Relaxed crystal structures

Sc2Fe3Si5 (P4/mnc), relaxed in r2SCAN:
{"group": "P4/mnc", "cell": {"a": 10.092, "c": 5.244}, "sites": [["Sc", "8h", 0.069, 0.2367, 0], ["Fe", "4d", 0, 0.5, 0.25], ["Fe", "8h", 0.3564, 0.6229, 0], ["Si", "4e", 0, 0, 0.2492], ["Si", "8g", 0.1775, 0.6775, 0.25], ["Si", "8h", 0.1812, 0.4732, 0]]}

Th2FeSi3 (P6/mmm), relaxed in r2SCAN:
{"group": "P6/mmm", "cell": {"a": 8.166, "c": 4.178}, "sites": [["Th", "1a", 0, 0, 0], ["Th", "3f", 0.5, 0, 0], ["Fe", "2d", "1/3", "2/3", 0.5], ["Si", "6m", 0.1695, 0.339, 0.5]]}

ScTi3Fe8Si4 (Pm-3m), relaxed in r2SCAN:
{"group": "Pm-3m", "cell": {"a": 5.684}, "sites": [["Sc", "1a", 0, 0, 0], ["Ti", "3c", 0, 0.5, 0.5], ["Fe", "8g", 0.2541, 0.2541, 0.2541], ["Si", "1b", 0.5, 0.5, 0.5], ["Si", "3d", 0.5, 0, 0]]}

ZrTi3Fe8Si4 (Pm-3m), relaxed in r2SCAN:
{"group": "Pm-3m", "cell": {"a": 5.709}, "sites": [["Zr", "1a", 0, 0, 0], ["Ti", "3c", 0, 0.5, 0.5], ["Fe", "8g", 0.2548, 0.2548, 0.2548], ["Si", "1b", 0.5, 0.5, 0.5], ["Si", "3d", 0.5, 0, 0]]}

Ti7Fe16AlSi8 (Fm-3m), relaxed in r2SCAN:
{"group": "Fm-3m", "cell": {"a": 11.268}, "sites": [["Al", "4a", 0, 0, 0], ["Ti", "4b", 0.5, 0.5, 0.5], ["Ti", "24d", 0, 0.25, 0.25], ["Si", "24e", 0.249, 0, 0], ["Si", "8c", 0.25, 0.25, 0.25], ["Fe", "32f", 0.1246, 0.1246, 0.1246], ["Fe", "32f", 0.3752, 0.3752, 0.3752]]}
